Relaxed structures: amorphous Si40Mg36Al24 oxide

A learned potential made each cell by melting and quenching, and DFT then relaxed it at 0 K.

A cell of the glass, with its volume free (Al10Mg14O61Si16), relaxed in r2SCAN+rVV10:
101
Lattice="10.7929 0 0 0 10.7929 0 0 0 10.7929" pbc="T T T"
O 5.705 1.705 0.118
Si 2.656 7.186 0.205
O 8.608 8.234 0.223
Al 6.679 0.291 0.277
Si 4.947 3.093 0.264
Si 2.321 4.099 0.286
O 3.146 5.574 0.321
O 10.75 9.569 0.353
Si 7.94 6.794 0.604
O 6.369 7.069 0.93
O 10.736 7.041 1.334
Mg 9.027 10.164 1.5
O 9.696 1.38 1.604
O 2.004 10.408 1.561
O 7.736 3.164 1.706
O 2.166 3.342 1.783
O 2.546 7.647 1.764
O 4.683 3.494 1.927
O 8.473 5.988 1.912
O 7.016 10.535 1.932
Mg 6.113 8.711 2.036
Mg 0.763 8.751 2.164
Si 9.099 2.643 2.438
Al 10.298 5.708 2.383
O 3.848 1.228 2.497
O 10.154 3.891 2.452
O 4.551 9.659 2.47
Si 3.21 10.492 2.639
Si 3.381 2.763 2.733
Mg 6.393 3.772 2.91
O 1.188 5.483 3.17
Al 2.409 6.704 3.245
O 9.899 9.471 3.152
Mg 5.751 0.511 3.325
Mg 0.913 3.664 3.687
Mg 7.855 6.56 3.69
O 8.831 2.178 3.949
O 6.337 5.419 3.933
O 7.14 8.355 3.864
O 9.744 6.378 4.045
O 5.843 2.335 4.105
O 3.827 6.238 4.064
O 1.305 7.86 4.066
O 2.681 10.347 4.142
O 2.728 2.923 4.205
Si 9.959 9.755 4.715
Si 5.048 5.66 4.899
Si 0.147 7.055 4.886
O 5.904 10.389 5.104
O 0.213 0.04 5.215
Si 7.041 9.28 5.176
O 10.45 3.831 5.393
O 8.492 10.222 5.42
Al 8.958 2.825 5.559
Si 5.864 2.949 5.623
O 4.744 4.203 5.584
O 10.198 8.357 5.63
Al 1.846 10.472 5.61
O 7.359 3.416 5.971
O 0.702 6.154 6.127
O 5.401 6.606 6.161
Mg 3.141 2.739 6.279
Si 0.402 4.601 6.645
O 7.058 8.469 6.578
O 5.029 2.04 6.658
O 2.664 0.731 6.844
O 9.339 1.645 6.781
Mg 5.522 0.231 6.955
O 1.822 9.263 7.001
Si 8.723 0.226 7.103
O 1.644 3.714 7.13
Si 6.543 7.048 7.204
O 7.818 6.109 7.355
Mg 0.07 8.53 7.58
O 7.269 0.109 7.743
O 10.166 4.721 7.908
O 9.623 9.991 7.944
Si 2.766 10.261 7.935
O 4.339 9.756 7.953
Al 9.069 5.95 8.555
O 5.874 7.342 8.664
O 9.922 7.446 8.894
Mg 0.151 3.182 9.073
Al 4.996 8.78 9.294
Mg 8.114 9.519 9.29
O 2.367 10.356 9.457
O 9.122 2.935 9.824
O 1.45 7.577 10.048
O 0.457 1.345 10.082
O 8.213 5.759 10.132
O 6.174 9.695 10.136
O 4.019 7.792 10.342
O 3.463 3.11 10.401
O 0.963 4.306 10.364
Mg 5.226 6.163 10.386
O 8.361 0.258 10.495
O 5.842 4.315 10.51
Al 9.596 1.498 10.609
Al 10.532 7.859 10.57
Mg 7.762 3.897 10.661
Al 1.247 10.721 10.734

A cell of the glass, with its volume free (Al10Mg15O62Si16), relaxed in r2SCAN+rVV10:
103
Lattice="10.7728 0 0 0 10.7728 0 0 0 10.7728" pbc="T T T"
O 5.797 0.967 0.067
Mg 2.945 4.182 0.115
O 1.77 8.639 0.059
Si 1.497 1.021 0.265
O 9.963 8.636 0.352
O 1.564 2.643 0.484
O 0.386 6.357 0.479
Si 3.334 8.573 0.548
O 8.076 10.342 0.556
O 6.43 6.702 0.671
Mg 7.808 8.379 0.742
Al 9.813 10.314 0.799
Mg 4.135 0.612 0.979
O 10.196 3.903 0.988
O 6.458 3.417 1.166
Mg 8.315 3.624 1.159
O 3.411 7.054 1.151
O 4.384 4.784 1.534
Al 4.997 6.42 1.589
O 1.822 0.459 1.737
O 3.81 9.56 1.727
Si 0.763 3.384 1.763
O 1.854 4.516 1.943
Si 5.254 3.583 2.174
Mg 1.617 6.353 2.343
O 4.271 2.278 2.362
O 10.018 10.723 2.442
O 7.617 8.656 2.655
O 0.3 2.337 2.898
O 8.429 3.564 3.12
Al 0.79 0.534 3.207
O 5.548 6.881 3.207
O 7.538 0.804 3.636
O 5.876 4.183 3.593
Mg 9.27 1.898 3.667
Si 6.448 8.2 3.669
Mg 3.467 9.107 3.673
Mg 8.745 10.006 3.744
O 0.604 6.172 4.006
O 2.876 7.251 3.955
Al 3.672 2.14 4.08
O 5.407 9.309 4.138
O 1.297 9.794 4.107
Si 7.392 4.008 4.25
O 2.204 1.235 4.469
Mg 4.375 5.829 4.585
O 5.036 1.291 4.745
O 3.494 3.765 4.653
O 9.987 0.551 4.874
Si 6.636 1.293 4.857
O 7.871 5.31 5.033
Si 1.654 6.787 5.024
O 7.334 7.876 5.008
O 7.235 2.77 5.313
Si 1.97 10.594 5.372
O 3.343 9.849 5.567
Si 7.345 6.546 5.945
O 2.756 5.88 5.982
Mg 5.173 10.029 5.985
O 6.85 0.375 6.206
Al 2.791 4.143 6.169
O 5.743 6.163 6.214
O 0.994 7.544 6.298
Al 10.049 0.262 6.601
O 1.151 0.19 6.769
O 1.254 3.816 6.843
O 9.311 9.55 7.139
O 8.264 6.936 7.176
Mg 10.076 7.803 7.212
O 4.218 4.192 7.351
O 9.157 1.521 7.526
O 3.618 1.646 7.536
Al 7.416 1.256 7.63
O 5.554 8.964 7.63
Al 4.983 5.804 7.771
Mg 1.911 6.623 7.886
Mg 7.582 8.92 8.022
O 6.155 2.443 8.143
Si 4.531 2.779 8.2
O 3.82 7.074 8.235
O 2.988 9.673 8.176
Al 2.376 0.593 8.283
Si 1.083 3.647 8.435
Si 4.207 8.694 8.491
O 1.157 2.025 8.705
O 7.323 0.006 8.883
O 0.316 7.395 8.906
O 6.145 5.497 9.048
O 10.363 4.007 9.055
O 2.019 4.781 9.167
Mg 9.885 2.018 9.276
O 7.695 7.767 9.632
O 4.288 3.176 9.756
Si 7.168 6.294 10.017
O 2.741 0.574 10.127
Mg 6.191 2.916 10.136
O 4.43 8.742 10.127
O 8.122 2.057 10.336
Si 7.279 0.601 10.397
Al 10.169 5.097 10.446
O 8.4 5.298 10.5
Si 0.416 7.794 10.466
O 10.742 0.621 10.551

A cell of the glass, with its volume free (Al10Mg14O61Si16), relaxed in r2SCAN+rVV10:
101
Lattice="10.7357 0 0 0 10.7357 0 0 0 10.7357" pbc="T T T"
Al 8.505 2.245 0.154
Mg 0.93 2.99 0.369
O 3.344 10.106 0.399
O 4.105 2.247 0.536
O 5.951 9.401 0.633
O 7.595 3.636 0.654
O 6.581 6.132 0.732
O 8.676 9.37 0.92
O 1.553 4.928 1.027
O 3.626 7.638 1.065
O 9.896 2.254 1.238
O 10.382 7.423 1.285
Al 7.244 10.428 1.388
Al 4.393 9.195 1.49
Mg 2.964 5.963 1.929
O 6.152 1.082 2.007
Si 4.928 2.152 2.006
Si 9.381 8.431 2.03
O 1.412 2.363 2.289
O 5.274 3.658 2.426
Si 10.573 2.561 2.72
Mg 6.515 6.533 2.659
O 8.259 7.539 2.921
O 10.355 4.107 3.16
O 4.685 9.565 3.153
O 7.362 10.142 3.242
O 4.181 1.517 3.326
O 4.649 6.544 3.282
O 10 9.259 3.272
Mg 9.066 5.499 3.357
O 2.61 4.977 3.642
O 7.272 5.097 3.645
Al 5.734 0.219 3.731
Mg 2.724 2.798 3.699
O 10.089 1.668 3.988
Al 6.146 3.875 4.001
Al 8.225 8.901 4.242
Si 3.914 5.623 4.398
Mg 0.846 4.74 4.639
O 6.737 2.412 4.809
O 10.123 6.09 4.826
Mg 4.21 8.622 4.766
Mg 0.453 9.358 4.803
O 4.8 4.462 5.03
O 1.566 2.977 5.238
O 3.288 6.849 5.343
O 2.559 9.48 5.328
O 6.933 8.417 5.369
Al 0.245 1.889 5.46
O 5.754 10.636 5.502
O 9.395 8.583 5.613
O 0.73 0.268 5.853
Si 10.035 7.15 6.008
O 0.85 7.74 6.103
Si 7.003 2.532 6.408
Si 2.204 10.58 6.425
O 3.312 1.018 6.537
O 1.593 5.287 6.534
Si 2.096 6.779 6.497
Si 6.313 9.445 6.463
O 7.181 4.092 6.802
O 4.866 8.629 6.762
O 8.305 1.656 6.95
O 10.724 2.483 7.155
O 5.755 1.973 7.284
O 9.664 6.417 7.4
Mg 1.706 3.595 7.482
O 4.787 5.982 7.501
Si 4.253 1.661 7.692
Al 6.346 5.269 7.734
O 2.747 7.496 7.787
Si 4.382 7.489 7.811
Si 9.508 1.879 8.027
O 6.917 9.778 7.962
O 1.852 10.198 7.998
O 7.168 6.794 8.061
O 3.519 2.985 8.246
O 10.053 0.347 8.638
Si 8.65 6.711 8.629
O 4.337 0.637 8.992
Si 0.845 10.695 9.182
O 9.18 2.69 9.337
O 4.619 8.123 9.288
O 9.258 8.065 9.323
O 1.315 4.108 9.377
O 6.151 4.605 9.415
Mg 5.571 9.884 9.464
Mg 8.484 9.934 9.481
Mg 4.403 3.759 9.811
O 8.631 5.572 9.809
O 1.311 6.851 9.904
O 1.568 1.215 9.966
Mg 2.669 8.425 10.141
O 0.761 9.393 10.138
Si 1.874 5.342 10.242
O 3.537 5.43 10.248
Al 3.282 0.915 10.415
Al 10.675 7.838 10.37
O 7.721 0.686 10.633
Si 7.293 4.965 10.578
Mg 4.967 6.745 10.622

A cell of the glass, with its volume free (Al8Mg15O59Si16), relaxed in r2SCAN+rVV10:
98
Lattice="10.5637 0 0 0 10.5637 0 0 0 10.5637" pbc="T T T"
Si 9.964 0.493 0.24
Al 3.721 2.293 0.157
Al 2.536 6.716 0.291
O 4.132 7.445 0.402
O 8.656 1.532 0.479
O 0.995 7.475 0.488
Si 10.124 6.748 0.671
Mg 5.829 4.028 0.8
O 6.443 6.022 0.872
O 2.191 2.623 0.976
O 5.133 2.055 1.212
O 10.184 5.259 1.295
O 7.819 3.617 1.376
O 0.337 0.344 1.559
O 2.616 5.578 1.624
Mg 7.007 1.557 1.706
Mg 8.354 9.198 1.699
Mg 1.117 4.257 1.825
O 9.07 7.389 1.841
Mg 8.173 5.436 1.87
O 4.026 9.659 1.884
O 6.679 10.179 1.863
Al 1.225 1.73 2.136
O 4.809 4.271 2.56
Si 5.402 9.733 2.789
O 0.211 2.894 2.87
Si 3.536 5.144 2.89
Mg 4.857 2.246 3.215
O 2.568 1.557 3.398
O 6.761 2.223 3.507
O 9.027 9.258 3.534
Mg 2.877 10.146 3.507
O 2.374 4.231 3.662
O 8.032 5.826 3.745
O 5.827 8.482 3.728
Al 8.97 7.415 3.81
O 4.842 0.252 3.913
O 3.904 6.397 3.867
O 9.017 1.206 4.34
Si 2.562 2.822 4.483
Mg 6.002 6.714 4.559
O 10.551 7.436 4.586
Mg 10.149 3.123 4.678
Si 9.588 10.261 4.675
Si 7.614 1.933 4.802
O 3.003 8.772 4.815
O 0.595 10.547 4.952
O 4.076 2.932 5.064
Si 3.274 7.237 5.168
O 10.128 4.984 5.28
O 7.911 7.445 5.392
O 1.394 2.571 5.536
O 8.234 3.271 5.504
O 6.176 5.003 5.523
Al 8.037 5.105 5.468
Mg 5.017 9.549 5.452
Si 0.379 6.327 5.652
O 2.052 6.257 5.726
O 6.843 0.943 5.822
O 4.549 7.287 6.146
O 8.916 9.786 6.068
Al 5.02 3.916 6.233
Al 0.947 1.023 6.357
Si 7.886 8.621 6.499
O 6.366 9.032 6.815
O 4.646 0.502 7.085
O 10.169 1.76 7.226
Si 6.149 1.171 7.294
O 5.963 2.809 7.25
O 8.238 5.356 7.277
O 0.184 6.482 7.292
O 2.109 0.381 7.426
O 3.84 4.595 7.397
Mg 1.719 5.151 7.694
Mg 7.684 3.623 7.898
Mg 5.131 7.913 7.891
O 8.443 8.135 7.943
Si 3.466 0.105 8.2
Al 9.182 6.543 8.154
O 1.286 3.465 8.449
O 6.991 0.643 8.527
Si 0.093 2.451 8.618
O 3.774 9.134 8.629
Si 4.054 5.031 8.939
O 5.283 6.162 9.026
Mg 7.7 9.521 9.191
O 9.362 3.307 9.267
O 2.683 5.878 9.285
O 3.701 0.871 9.64
O 0.281 1.191 9.656
O 6.93 3.414 9.681
O 9.304 6.576 9.864
O 6.203 8.421 9.935
O 4.257 3.88 10.033
Si 8.267 3.06 10.479
Si 5.633 6.991 10.476
Mg 4.358 9.497 10.529
O 9.136 9.7 10.538

A cell of the glass, with its volume free (Al10Mg14O61Si16), relaxed in r2SCAN+rVV10:
101
Lattice="10.7092 0 0 0 10.7092 0 0 0 10.7092" pbc="T T T"
O 4.993 10.216 0.1
O 3.668 5.828 0.344
O 8.801 6.283 0.27
Al 3.232 9.908 0.304
O 0.572 1.367 0.411
O 10.605 8.523 0.44
O 6.523 1.878 0.507
Al 9.938 2.451 0.566
Al 6.084 8.93 0.581
Al 4.843 1.199 0.881
O 1.735 4.004 0.889
Mg 2.216 2.105 1.129
O 7.053 4.472 1.11
Mg 10.366 10.442 1.127
Si 8.537 5.206 1.432
O 2.733 8.602 1.399
O 9.709 4.034 1.488
O 7.457 9.62 1.466
O 3.268 0.481 1.566
Si 6.455 3.041 1.643
O 9.14 1.287 1.672
Al 1.069 7.997 1.671
Mg 3.78 6.94 1.911
O 5.421 8.025 1.879
O 4.955 2.716 2.178
O 1.486 6.489 2.521
Mg 0.856 4.349 2.603
O 0.401 9.306 2.713
O 8.301 5.949 2.871
O 5.545 0.089 3.018
O 7.341 2.652 2.972
Mg 6.634 7.035 3.018
Si 6.95 9.972 2.965
O 1.819 2.57 3.078
Mg 3.698 9.95 3.079
Si 8.633 1.649 3.164
O 4.867 6.198 3.512
O 8.033 0.243 3.74
Mg 5.543 1.914 4.033
O 7.231 8.701 3.983
O 9.724 2.231 4.114
O 1.981 0.021 4.17
Si 0.789 9.566 4.268
Si 2.116 1.709 4.392
O 0.263 4.804 4.522
Mg 1.443 6.375 4.523
O 3.924 8.603 4.461
Mg 9.187 5.864 4.644
Si 4.336 7.07 4.725
O 3.697 1.779 4.892
O 10.183 10.148 5.007
O 1.179 8.219 5.052
Al 8.589 9.212 5.108
Al 10.352 3.271 5.366
O 3.161 6.242 5.5
O 9.211 7.606 5.523
O 1.108 2.097 5.599
O 6.591 2.47 5.582
O 8.734 4.224 5.584
O 5.462 7.365 5.919
O 5.531 0.174 6.15
O 6.291 4.964 6.129
Si 7.326 3.7 6.22
Mg 4.473 9.205 6.406
Al 4.182 1.298 6.545
O 8.142 10.175 6.508
Mg 10.544 0.629 6.561
Mg 10.687 8.065 6.762
Si 5.864 6.206 7.004
O 9.929 2.411 7.086
O 3.145 10.695 7.068
Al 2.965 6.569 7.236
Si 6.775 10.641 7.222
O 1.269 6.161 7.288
O 2.994 8.288 7.548
O 0.691 9.792 7.486
O 4.178 2.525 7.7
O 7.758 3.623 7.842
O 6.108 9.191 7.837
O 4.525 6.046 7.931
O 7.066 6.73 7.952
Si 2.231 9.71 7.984
Si 9.313 3.285 8.287
O 6.887 0.978 8.363
O 10.256 4.568 8.496
Si 0.36 5.934 8.614
O 10.113 7.229 8.591
Si 6.877 8.126 8.792
Si 4.085 3.117 9.171
O 2.839 4.198 9.187
Mg 6.945 2.522 9.403
O 5.477 3.89 9.524
O 8.153 8.73 9.53
O 2.363 9.908 9.558
O 9.041 2.65 9.757
Mg 5.217 5.784 9.884
O 1.242 6.039 9.974
O 5.894 7.672 10.013
Al 9.432 7.709 10.165
O 3.793 2.062 10.38
Si 2.379 4.995 10.543
